Relaxed surfaces of Ho3Ga8 (Immm)

Miller indices refer to the conventional cell with roughly a = 4.1 Å, b = 4.2 Å, c = 25.2 Å. A slab's termination, or an adsorbate's site, needn't be the most stable one. Unless it was free, the lattice is the bulk crystal's, which may come from another functional.

A (114) slab (32 Ga and 12 Ho atoms), relaxed in r2SCAN with the first 22 atoms held:
44
Lattice="5.8723 0 0 2.8068 13.7739 0 0 0 24.688" pbc="T T F"
Ga 1.63 3.859 10.325
Ga 6.002 7.687 10.506
Ga 4.501 11.521 10.69
Ho 4.566 4.909 10.82
Ga 3.13 1.906 11.028
Ga 6.066 1.859 11.005
Ho 3.065 8.769 11.016
Ho 7.437 12.63 11.213
Ga 1.63 6.018 11.342
Ga 6.002 9.852 11.526
Ga 4.501 13.679 11.707
Ga 4.631 2.608 12.981
Ga 3.13 6.436 13.162
Ga 7.502 10.269 13.346
Ho 1.694 3.658 13.475
Ga 3.195 0.607 13.661
Ga 0.259 0.655 13.683
Ho 6.066 7.518 13.672
Ho 4.566 11.379 13.868
Ga 4.631 4.767 13.998
Ga 3.13 8.6 14.182
Ga 7.502 12.428 14.363
Ga 4.576 4.955 7.628
Ga 2.694 8.785 7.925
Ga 2.924 3.121 8.111
Ga 6.222 3.131 8.1
Ga 7.039 12.661 8.099
Ho 1.641 6.036 8.298
Ho 5.959 10.002 8.457
Ga 4.485 7.217 8.604
Ho 1.665 0.209 8.735
Ga 2.991 11.115 8.746
Ga 4.585 1.255 8.752
Ga 1.74 1.258 15.936
Ga 6.141 5.172 15.942
Ho 4.66 2.305 15.953
Ga 4.647 9.071 16.084
Ho 3.173 6.285 16.231
Ho 7.491 10.251 16.39
Ga 2.092 3.626 16.589
Ga 2.91 13.156 16.588
Ga 6.207 13.166 16.577
Ga 6.438 7.503 16.763
Ga 4.556 11.332 17.06

A (112) slab (32 Ga and 12 Ho atoms), relaxed in r2SCAN with the first 15 atoms held:
44
Lattice="5.8723 0 0 -0.0647 12.8012 0 0 0 26.7005" pbc="T T F"
Ho 1.565 7.638 11.41
Ga 4.501 8.831 11.691
Ga 0.129 4.743 12.236
Ga 3.065 4.692 12.224
Ga 4.566 0.605 12.769
Ho 1.63 1.798 13.05
Ga 4.566 2.927 13.316
Ga 0.129 9.617 13.384
Ho 3.065 10.782 13.659
Ga 0.129 11.946 13.933
Ga 1.63 5.836 14.001
Ho 4.566 6.965 14.267
Ga 1.63 8.158 14.548
Ga 0.194 4.019 15.081
Ga 3.13 4.07 15.093
Ga 5.546 10.851 7.808
Ho 2.931 12.055 8.123
Ga 5.624 0.465 8.325
Ga 1.592 7.021 8.303
Ho 4.508 8.216 8.719
Ga 1.467 9.429 8.747
Ga 3.249 5.317 9.084
Ga 5.8 5.316 9.094
Ga 1.501 1.27 9.847
Ho 4.544 2.52 10.195
Ga 1.598 3.701 10.166
Ga 2.938 10.253 10.551
Ho 0.096 11.406 10.891
Ga 4.505 6.474 11.147
Ga 2.921 12.63 11.126
Ga 1.721 12.735 15.562
Ho 4.612 1.23 15.783
Ga 1.686 2.3 16.133
Ga 3.109 8.879 16.398
Ho 0.183 10.16 16.518
Ho 1.652 6.166 16.98
Ga 3.109 11.269 16.968
Ga 4.62 5.139 17.14
Ga 4.96 7.582 17.343
Ga 0.414 3.488 18.213
Ga 2.973 3.471 18.188
Ga 4.911 12.191 18.347
Ho 1.723 0.665 18.514
Ga 4.636 1.734 18.947

A (107) slab (32 Ga and 12 Ho atoms), relaxed in r2SCAN with the first 22 atoms held:
44
Lattice="4.1978 0 0 -2.0989 19.0213 0 0 0 24.7149" pbc="T T F"
Ga 0 0.996 10.36
Ga 2.099 6.623 10.582
Ga 0 12.048 10.572
Ga 2.099 17.47 10.556
Ho 0 4.268 11
Ho 2.099 9.713 11.012
Ho 0 15.159 11.025
Ga 2.099 12.804 11.443
Ga 2.099 1.957 11.469
Ga 0 7.378 11.453
Ga 0 18.431 11.665
Ga 2.099 16.914 13.05
Ga 2.099 14.367 13.246
Ga 2.099 3.52 13.272
Ga 0 8.946 13.261
Ho 0 1.166 13.69
Ho 2.099 6.611 13.702
Ho 0 12.056 13.714
Ga 0 4.276 14.143
Ga 2.099 9.701 14.133
Ga 0 17.876 14.159
Ga 0 15.329 14.355
Ga 0 1.461 7.581
Ga 0 4.038 7.655
Ga 2.099 9.33 7.977
Ga 0 14.846 7.994
Ho 0 7.317 8.393
Ho 2.099 12.836 8.417
Ga 2.099 16.066 8.467
Ho 0 18.383 8.535
Ga 2.099 5.115 8.586
Ga 0 10.493 8.591
Ga 2.099 2.526 8.939
Ga 2.099 13.798 15.776
Ga 0 5.831 16.124
Ga 2.099 11.209 16.129
Ga 2.099 0.258 16.248
Ho 2.099 16.963 16.18
Ho 2.099 3.488 16.298
Ho 0 9.007 16.322
Ga 0 1.478 16.721
Ga 2.099 6.994 16.738
Ga 0 12.286 17.06
Ga 0 14.863 17.134

A (110) slab (32 Ga and 12 Ho atoms), relaxed in r2SCAN with the first 16 atoms held:
44
Lattice="5.8723 0 0 -2.9361 12.4601 0 0 0 27.0817" pbc="T T F"
Ho 3.001 0 12.073
Ga 0.065 1.196 12.073
Ga 0.065 6.204 12.073
Ga 3.001 6.256 12.073
Ga 3.001 11.264 12.073
Ga 1.565 2.35 13.541
Ho 4.501 3.576 13.541
Ga 1.565 4.736 13.541
Ga -1.371 7.724 13.541
Ho 1.565 8.884 13.541
Ga -1.371 10.11 13.541
Ho 0.129 0 15.009
Ga 3.065 1.196 15.009
Ga 3.065 6.204 15.009
Ga 0.129 6.256 15.009
Ga 0.129 11.264 15.009
Ga 1.486 4.841 7.774
Ga 1.142 2.422 7.875
Ho 4.395 3.694 7.978
Ga -0.163 6.416 8.845
Ga 3.16 6.35 8.911
Ga 2.949 1.17 9.001
Ho 0.018 0.088 9.225
Ga -0.3 11.187 9.219
Ga 1.515 7.697 10.304
Ga 1.467 10.13 10.55
Ho -1.404 8.828 10.6
Ga 4.339 2.345 10.686
Ho 1.526 3.634 10.745
Ga 4.458 4.778 10.651
Ho -1.332 8.826 16.337
Ga 1.608 7.682 16.43
Ga 1.727 10.115 16.395
Ga 4.599 2.33 16.532
Ho 1.598 3.632 16.482
Ga 4.551 4.764 16.778
Ga 0.494 1.273 17.862
Ho 0.176 12.372 17.856
Ga 3.118 11.29 18.08
Ga 0.357 6.044 18.236
Ga 2.907 6.11 18.171
Ho 1.672 8.766 19.104
Ga -0.948 10.038 19.206
Ga -1.292 7.619 19.307
